Relaxed surfaces of Te5Zn4In2 (I41/amd)

Miller indices refer to the conventional cell with roughly a = 4.4 Å, c = 68.5 Å. A slab's termination, or an adsorbate's site, needn't be the most stable one. Unless it was free, the lattice is the bulk crystal's, which may come from another functional.

A (001) slab (8 In, 20 Te and 16 Zn atoms), relaxed in r2SCAN+rVV10:
44
Lattice="4.413 0 0 0 8.826 0 0 0 47.1239" pbc="T T F"
In 0.005 4.522 6.863
In 0.005 1.532 7.749
Te 2.212 4.284 9.027
Te 2.212 8.742 8.956
Zn 2.212 2.092 10.541
Zn 2.212 6.493 10.475
Te 0.005 2.111 12.017
Te 0.005 6.549 11.961
Zn 0.005 4.348 13.443
Zn 0.005 8.725 13.469
Te 2.212 4.334 14.93
Te 2.212 8.73 14.949
Zn 2.212 2.124 16.397
Zn 2.212 6.527 16.415
Te 0.005 2.124 17.889
Te 0.005 6.53 17.903
Zn 0.005 4.323 19.37
Zn 0.005 8.745 19.362
Te 2.212 4.325 20.869
Te 2.212 8.743 20.862
In 2.212 2.117 22.721
In 2.212 6.537 22.719
In 0.005 2.119 24.336
In 0.005 6.539 24.337
Te 0.005 4.326 26.187
Te 0.005 8.744 26.195
Zn 2.212 4.324 27.686
Zn 2.212 8.746 27.695
Te 2.212 2.125 29.168
Te 2.212 6.532 29.154
Zn 0.005 6.529 30.641
Zn 0.005 2.126 30.659
Te 0.005 4.336 32.126
Te 0.005 8.733 32.108
Zn 2.212 4.351 33.613
Zn 2.212 8.728 33.588
Te 2.212 2.114 35.039
Te 2.212 6.552 35.096
Zn 0.005 2.095 36.516
Zn 0.005 6.496 36.581
Te 0.005 4.287 38.029
Te 0.005 8.745 38.1
In 2.212 1.536 39.307
In 2.212 4.526 40.193

A (1 1 22) slab (20 In, 50 Te and 40 Zn atoms), relaxed in r2SCAN+rVV10:
110
Lattice="6.2409 0 0 0 48.5987 0 0 0 23.6319" pbc="T T F"
In 2.115 6.168 6.404
In 5.686 30.467 6.404
Te 6.22 4.092 7.088
Te 1.582 28.391 7.088
Te 1.751 19.735 7.346
Te 1.7 24.038 7.261
Te 6.05 44.034 7.346
Te 6.101 48.337 7.261
Te 1.846 11.162 7.421
Te 1.774 15.437 7.401
Te 5.955 35.462 7.421
Te 6.027 39.737 7.401
In 0.611 8.515 7.632
In 0.949 32.814 7.632
Zn 1.049 1.918 7.94
Zn 0.511 26.217 7.94
Zn 0.508 21.88 8.033
Zn 1.052 46.179 8.033
Zn 0.562 13.275 8.129
Zn 0.536 17.584 8.095
Zn 0.998 37.575 8.129
Zn 1.024 41.883 8.095
In 4.598 4.637 9.337
In 2.8 6.908 9.318
In 3.203 28.936 9.337
In 5.001 31.207 9.318
Zn 3.165 24.091 9.432
Zn 4.636 48.39 9.432
Te 3.163 2.022 9.478
Te 4.638 26.322 9.478
Zn 3.192 15.451 9.613
Zn 3.156 19.76 9.568
Te 4.707 21.931 9.616
Zn 4.609 39.75 9.613
Zn 4.645 44.06 9.568
Te 3.094 46.23 9.616
Te 4.795 9.006 9.739
Zn 3.195 11.135 9.655
Te 4.76 13.301 9.719
Te 4.738 17.62 9.68
Te 3.006 33.305 9.739
Zn 4.606 35.434 9.655
Te 3.041 37.6 9.719
Te 3.063 41.919 9.68
Te 1.614 24.118 11.635
Te 6.187 48.417 11.635
In 6.186 4.489 11.709
Zn 0.06 21.934 11.734
In 1.615 28.789 11.709
Zn 1.501 46.234 11.734
Zn 0.098 13.332 11.837
Te 1.673 15.483 11.816
Zn 0.098 17.635 11.795
Te 1.659 19.801 11.774
Zn 1.463 37.632 11.837
Te 6.128 39.783 11.816
Zn 1.463 41.934 11.795
Te 6.142 44.101 11.774
In 1.615 2.178 11.923
Zn 0.06 9.033 11.898
Te 1.659 11.166 11.858
In 6.186 26.478 11.923
Zn 1.501 33.332 11.898
Te 6.142 35.465 11.858
Te 1.614 6.849 11.997
Te 6.187 31.148 11.997
Te 4.76 17.666 13.913
Te 4.795 21.961 13.893
Te 3.041 41.965 13.913
Te 3.006 46.26 13.893
Te 4.707 9.036 14.016
Te 4.738 13.347 13.952
Zn 3.192 15.516 14.019
Zn 3.195 19.832 13.976
Te 3.094 33.335 14.016
Te 3.063 37.646 13.952
Zn 4.609 39.816 14.019
Zn 4.606 44.131 13.976
Zn 3.156 11.207 14.064
Zn 4.645 35.506 14.064
Te 4.638 4.645 14.154
Zn 3.165 6.876 14.2
Te 3.163 28.945 14.154
Zn 4.636 31.175 14.2
In 3.203 2.03 14.295
In 2.8 24.059 14.314
In 4.598 26.33 14.295
In 5.001 48.358 14.314
Zn 0.536 13.383 15.537
Zn 0.562 17.692 15.503
Zn 1.024 37.682 15.537
Zn 0.998 41.991 15.503
Zn 0.508 9.087 15.599
Zn 1.052 33.386 15.599
Zn 0.511 4.75 15.692
Zn 1.049 29.049 15.692
In 0.611 22.452 16
In 0.949 46.751 16
Te 1.774 15.53 16.231
Te 1.846 19.805 16.211
Te 6.027 39.829 16.231
Te 5.955 44.104 16.211
Te 1.751 11.232 16.286
Te 6.05 35.531 16.286
Te 1.7 6.929 16.371
Te 6.101 31.229 16.371
Te 1.582 2.576 16.544
Te 6.22 26.875 16.544
In 5.686 0.5 17.227
In 2.115 24.799 17.227

A (101) slab (12 In, 30 Te and 24 Zn atoms), relaxed in r2SCAN+rVV10 with the first 24 atoms held:
66
Lattice="4.413 0 0 -2.2065 34.4745 0 0 0 27.2335" pbc="T T F"
In 0 24.659 11.256
Zn 2.207 29.622 11.574
Te 0 31.099 11.669
Zn 0 1.049 11.952
Te 2.207 2.528 12.047
In 0 7.351 12.357
In 2.207 8.968 12.46
Te 0 13.791 12.77
Zn 2.207 15.27 12.865
Te 0 19.695 13.148
Zn 2.207 21.171 13.243
In 0 26.135 13.561
Te 2.207 27.989 13.68
Zn 0 32.437 13.966
Te 2.207 33.91 14.06
Zn 2.207 3.863 14.344
Te 0 5.356 14.44
Te 2.207 10.681 14.781
Zn 0 12.173 14.877
Te 2.207 16.602 15.161
Zn 0 18.074 15.255
Te 2.207 22.522 15.541
In 0 24.377 15.66
Zn 2.207 29.34 15.978
Te 0 31.288 7.275
In 2.207 10.168 7.385
Te 2.207 2.981 7.606
Zn 2.207 30.076 7.996
Zn 0 1.766 8.232
Te 0 13.854 8.284
In 0 8.259 8.42
Te 0 19.86 8.639
In 0 26.09 8.596
Zn 2.207 14.976 9.069
Zn 2.207 20.961 9.426
Te 2.207 27.993 9.508
Zn 0 32.644 9.496
Te 2.207 34.129 9.72
Zn 2.207 4.186 9.949
Te 0 5.704 10.039
Te 2.207 10.902 10.383
Zn 0 12.418 10.502
Te 2.207 16.901 10.808
Zn 0 18.393 10.828
Te 2.207 22.8 11.249
Te 0 30.796 16.005
Zn 0 0.733 16.374
Te 2.207 2.243 16.399
In 0 7.053 16.785
In 2.207 8.702 16.895
Te 0 13.527 17.12
Zn 2.207 15.027 17.303
Te 0 19.506 17.459
Zn 2.207 20.987 17.745
Zn 0 32.655 17.795
In 0 26.018 17.994
Te 2.207 27.836 18.14
Zn 2.207 4.132 18.158
Zn 0 11.427 18.622
Te 2.207 33.775 18.575
Te 0 5.226 18.991
Zn 0 17.431 18.989
Te 2.207 10.236 19.312
Te 2.207 16.216 19.635
Te 2.207 22.162 20.035
In 0 24.039 20.043

A (103) slab (12 In, 30 Te and 24 Zn atoms), relaxed in r2SCAN+rVV10 with the first 24 atoms held:
66
Lattice="4.413 0 0 -2.2065 35.0348 0 0 0 27.1331" pbc="T T F"
Te 0 4.158 11.296
Zn 2.207 28.593 11.504
Te 0 18.546 11.817
Te 0 30.046 11.783
Zn 2.207 19.999 12.097
Te 2.207 9.399 12.304
Zn 0 10.867 12.587
Zn 2.207 34.399 12.621
Te 2.207 0.82 12.901
In 0 24.883 13.037
Te 2.207 15.224 13.425
Te 2.207 26.708 13.388
Zn 0 16.673 13.704
In 0 5.566 13.814
In 2.207 7.157 14.12
Zn 0 31.084 14.23
Te 2.207 21.05 14.546
Te 2.207 32.533 14.509
In 0 22.875 14.897
Te 0 11.903 15.033
Zn 2.207 1.856 15.347
Zn 2.207 13.359 15.313
Te 0 3.324 15.63
Zn 2.207 27.759 15.837
Te 0 30.911 7.412
Te 0 19.337 7.538
Te 2.207 10.08 7.863
In 0 25.729 7.891
Zn 2.207 29.631 7.962
Zn 2.207 20.303 8.449
Te 2.207 1.859 8.522
In 0 5.791 8.72
Zn 0 11.042 8.831
Zn 0 0.571 8.997
Te 2.207 15.962 8.984
Te 2.207 27.361 9.182
Zn 0 17.36 9.337
In 2.207 7.805 9.706
Zn 0 31.879 9.834
Te 2.207 33.325 10.224
In 0 23.983 10.298
Te 2.207 22.038 10.413
Te 0 12.746 10.783
Zn 2.207 14.266 10.887
Zn 2.207 2.686 11.032
Te 0 17.86 16.095
Te 0 29.197 16.057
Te 2.207 8.455 16.637
Zn 2.207 19.324 16.567
Zn 0 9.938 16.816
Zn 2.207 33.564 16.965
Te 2.207 0.01 17.192
Zn 0 15.686 17.377
In 0 24.256 17.385
Te 2.207 14.4 17.839
Te 2.207 26.007 17.815
Zn 0 30.842 18.053
In 0 4.914 18.201
Zn 2.207 12 18.912
Te 2.207 20.144 19.014
Te 2.207 31.848 18.963
Zn 2.207 1.72 19.15
In 0 22.015 19.138
In 2.207 6.871 19.285
Te 0 10.765 19.37
Te 0 2.662 20.111
